Relaxed structures from a DFT study of the aqueous cleavage of the Si-N bond of SiF3-NHSiH3 (a cluster model of silicon nitride) by water (helped by H2PO4⁻); 3 further explicit waters

They can include metastable forms and fragments. Learned potentials proposed many of the starting structures.

The reactants' complex (3 F, 14 H, 1 N, 8 O, 1 P and 2 Si atoms, charge -1, singlet), relaxed in B3LYP-D4 in a continuum of water:
29
pbc="F F F"
F -2.197 -0.895 0.197
Si -1.726 -0.445 1.658
F -2.67 -1.306 2.631
F -2.27 1.041 1.855
N -0.159 -0.793 2.092
Si 0.433 -1.842 3.354
O -0.281 -2.239 -1.682
O 1.772 2.227 -1.18
P 1.122 0.934 -0.777
O 1.869 0.047 0.188
O 0.783 0.154 -2.13
O -0.295 1.195 -0.077
O 0.275 3.991 -2.556
O -1.892 2.804 -1.42
O 1.823 -2.646 0.011
H 0.583 -0.431 1.468
H -0.232 -1.519 4.639
H 1.89 -1.603 3.46
H 0.189 -3.275 3.056
H 0.427 -2.528 -1.052
H -1.059 -2.071 -1.127
H -1.198 3.287 -1.94
H 0.35 -0.742 -1.991
H 0.883 3.348 -2.098
H 0.395 3.822 -3.503
H -0.929 1.781 -0.594
H -2.421 2.327 -2.079
H 1.932 -1.661 0.066
H 2.603 -2.965 -0.468

The products' complex (3 F, 14 H, 1 N, 8 O, 1 P and 2 Si atoms, charge -1, singlet), relaxed in B3LYP-D4 in a continuum of water:
29
pbc="F F F"
F 1.259 -0.22 1.97
Si 1.983 -1.444 1.006
F 2.74 -2.673 0.091
F 2.446 -2.202 2.386
N -0.316 1.93 1.242
Si -1.871 1.677 2.172
O 2.987 -0.277 0.349
O -1.676 -0.465 -0.105
P -1.618 0.23 -1.541
O -1.222 -0.74 -2.612
O -3.165 0.59 -1.793
O -0.817 1.508 -1.423
O 0.488 -1.81 0.378
O 0.04 -3.05 -1.969
O 1.955 1.632 -1.506
H -0.473 1.839 0.199
H -2.975 1.936 1.23
H -1.839 2.676 3.259
H -1.849 0.304 2.697
H -0.823 -0.946 0.148
H 3.646 -0.644 -0.259
H 0.976 1.542 -1.516
H -3.495 1.319 -1.24
H 0.393 1.21 1.494
H 0.467 -2.404 -0.416
H 0.107 2.851 1.409
H 0.808 -3.144 -2.553
H -0.416 -2.222 -2.271
H 2.258 0.997 -0.826

An intermediate (3 F, 14 H, 1 N, 8 O, 1 P and 2 Si atoms, charge -1, singlet), relaxed in B3LYP-D4 in a continuum of water:
29
pbc="F F F"
F 1.539 1.746 2.106
Si 0.435 0.841 1.187
F -0.788 1.973 1.398
F -0.064 0.009 2.6
N 1.835 -0.555 1.054
Si 1.353 -2.244 0.638
O -0.934 2.807 -1.685
O -1.263 -0.913 -2.083
P -1.817 -0.446 -0.678
O -2.559 0.93 -0.9
O -0.581 -0.233 0.21
O -2.787 -1.441 -0.144
O 1.075 0.138 -2.57
O -2.422 -1.49 2.652
O 1.026 1.578 -0.299
H 2.532 -0.226 0.376
H 0.22 -2.659 1.48
H 2.533 -3.089 0.944
H 1.066 -2.312 -0.804
H 2.33 -0.553 1.953
H -0.718 2.729 -2.627
H -1.978 1.682 -1.255
H -0.148 2.434 -1.204
H 1.172 0.668 -1.733
H 1.766 -0.54 -2.527
H -1.594 -0.973 2.68
H -2.625 -1.536 1.692
H 1.745 2.207 -0.141
H -0.351 -0.531 -2.319

An intermediate (3 F, 14 H, 1 N, 8 O, 1 P and 2 Si atoms, charge -1, singlet), relaxed in B3LYP-D4 in a continuum of water:
29
pbc="F F F"
F -1.531 0.384 1.665
Si 0.142 0.181 1.572
F 0.383 0.793 3.124
F 1.762 -0.283 1.43
N -0.164 -1.589 2.4
Si -0.729 -2.97 1.384
O -0.138 -0.586 -0.066
O -1.771 0.426 -1.662
P -1.798 1.909 -1.999
O -0.523 2.262 -2.903
O -3.011 2.427 -2.694
O -1.591 2.741 -0.645
O 0.391 1.73 0.806
O 1.723 1.726 -1.597
O 1.931 -1.098 -1.678
H 0.707 -1.851 2.877
H -1.997 -2.594 0.737
H -0.953 -4.104 2.312
H 0.341 -3.312 0.43
H 0.667 -0.808 -0.61
H -0.84 -0.152 -0.713
H 0.355 2.037 -2.463
H -0.836 -1.436 3.162
H 0.718 2.407 1.416
H -0.864 2.378 -0.055
H 1.328 1.755 -0.69
H 1.93 0.779 -1.728
H 1.673 -1.572 -2.485
H 2.696 -1.581 -1.326

An intermediate (3 F, 14 H, 1 N, 8 O, 1 P and 2 Si atoms, charge -1, singlet), relaxed in B3LYP-D4 in a continuum of water:
29
pbc="F F F"
F 0.497 -2.144 2.194
Si 0.72 -0.629 1.456
F 1.495 -0.037 2.849
F 2.222 -1.142 0.812
N -0.995 -0.096 2.334
Si -2.53 -0.761 1.667
O -0.176 -1.156 0.044
O -1.104 -0.075 -2.037
P -1.179 1.49 -2.13
O 0.111 1.967 -2.907
O -2.398 1.975 -2.816
O -1.081 2.04 -0.656
O 0.823 0.969 0.709
O 2.229 1.187 -1.657
O 2.636 -1.562 -1.844
H -0.907 -0.36 3.322
H -2.84 -0.082 0.399
H -3.586 -0.453 2.663
H -2.404 -2.222 1.528
H -0.21 -2.116 -0.057
H -0.696 -0.49 -1.179
H 0.987 1.66 -2.474
H -1.039 0.93 2.346
H 1.22 1.623 1.302
H -0.333 1.639 -0.084
H 1.814 1.115 -0.762
H 2.429 0.25 -1.889
H 1.857 -1.974 -2.249
H 2.438 -1.547 -0.883

An intermediate (3 F, 14 H, 1 N, 8 O, 1 P and 2 Si atoms, charge -1, singlet), relaxed in B3LYP-D4 in a continuum of water:
29
pbc="F F F"
F -1.657 2.355 -1.651
Si -1.458 1.501 -0.211
F -3.053 0.947 -0.267
F -1.882 2.822 0.731
N -0.981 -0.09 -1.256
Si -0.605 0.154 -3.002
O -1.346 -2.106 1.468
O 2.117 3.157 0.997
P 1.518 1.815 0.727
O 2.577 1.002 -0.162
O 0.24 1.918 -0.178
O 1.151 0.976 1.956
O 1.589 -1.432 -0.653
O 1.312 -1.716 2.017
O -1.267 0.506 1.342
H -1.747 -0.768 -1.172
H 0.455 1.169 -3.127
H -0.111 -1.15 -3.504
H -1.845 0.518 -3.712
H -0.158 -0.568 -0.849
H -1.868 -2.444 2.211
H 2.268 0.086 -0.41
H -0.406 -2.142 1.768
H 2.051 -2.095 -1.186
H 1.585 -1.763 0.278
H 1.932 -2.076 2.669
H 1.358 -0.725 2.089
H -1.429 -0.489 1.345
H -0.338 0.639 1.744

An intermediate (3 F, 14 H, 1 N, 8 O, 1 P and 2 Si atoms, charge -1, singlet), relaxed in B3LYP-D4 in a continuum of water:
29
pbc="F F F"
F 0.725 -1.072 2.004
Si -0.626 -0.237 1.364
F -2.02 0.572 0.77
F -1.549 -0.886 2.55
N 0.197 1.282 1.474
Si -0.57 2.849 1.473
O 2.48 -1.196 -1.778
O 0.135 -2.122 -2.222
P -0.97 -1.261 -1.522
O -0.891 0.207 -2.097
O -2.316 -1.836 -1.743
O -0.518 -1.19 -0.025
O -4.288 -0.92 0.004
O 2.868 -2.19 0.728
O 1.361 1.324 -1.261
H 1.091 1.247 1.965
H -1.698 2.954 2.432
H 0.474 3.827 1.873
H -1.062 3.214 0.123
H 2.255 -0.251 -1.629
H 2.701 -1.544 -0.876
H 1.631 2.212 -1.542
H -3.689 -1.322 -0.663
H -3.691 -0.295 0.453
H 1.1 -1.787 -2.07
H -0.042 0.7 -1.885
H 2.12 -1.79 1.218
H 1.127 1.396 -0.307
H 3.664 -1.884 1.189

An intermediate (3 F, 14 H, 1 N, 8 O, 1 P and 2 Si atoms, charge -1, singlet), relaxed in B3LYP-D4 in a continuum of water:
29
pbc="F F F"
F 0.36 1.105 2.509
Si 0.355 -0.328 1.736
F -0.942 -0.849 2.639
F 1.323 -1.486 2.352
N 1.866 0.327 0.714
Si 2.444 -0.724 -0.644
O -1.979 2.47 0.572
O -1.442 -1.08 -1.891
P -1.776 -1.069 -0.335
O -2.799 -0.016 -0.009
O -0.362 -0.598 0.276
O -2.063 -2.482 0.073
O 0.444 2.462 -0.616
O -0.583 1.228 -2.839
O -0.074 -4.107 1.015
H 1.541 1.225 0.299
H 3.899 -0.488 -0.77
H 1.739 -0.304 -1.866
H 2.177 -2.133 -0.303
H 2.639 0.572 1.345
H -0.421 2.546 -0.128
H -2.303 1.548 0.378
H -1.938 2.527 1.538
H 0.543 -3.529 1.488
H 0.772 3.367 -0.728
H -0.179 1.718 -2.079
H -1.314 1.789 -3.141
H -0.779 -3.501 0.675
H -1.148 -0.19 -2.26

An intermediate (3 F, 14 H, 1 N, 8 O, 1 P and 2 Si atoms, charge -1, singlet), relaxed in B3LYP-D4 in a continuum of water:
29
pbc="F F F"
F -0.399 -2.276 2.671
Si 0.388 -1.164 1.769
F 1.078 0.054 2.606
F 1.806 -2.052 1.831
N -1.251 -0.11 1.778
Si -2.824 -0.947 1.464
O 0.296 -1.195 0.126
O -1.506 -0.162 -1.525
P -1.374 1.441 -1.576
O -0.213 1.731 -2.637
O -2.644 1.988 -2.136
O -0.937 1.906 -0.199
O 1.651 2.348 0.397
O 2.219 0.985 -1.917
O 2.394 -1.814 -1.428
H -1.314 0.352 2.693
H -3.743 0.034 0.853
H -3.33 -1.395 2.777
H -2.582 -2.09 0.566
H 1.077 -1.537 -0.38
H -0.8 -0.589 -0.965
H 0.703 1.403 -2.375
H -1.125 0.677 1.096
H 1.833 3.29 0.265
H 0.684 2.238 0.196
H 2.175 1.419 -1.03
H 2.306 0.024 -1.743
H 2.233 -2.412 -2.175
H 3.199 -2.148 -1.001
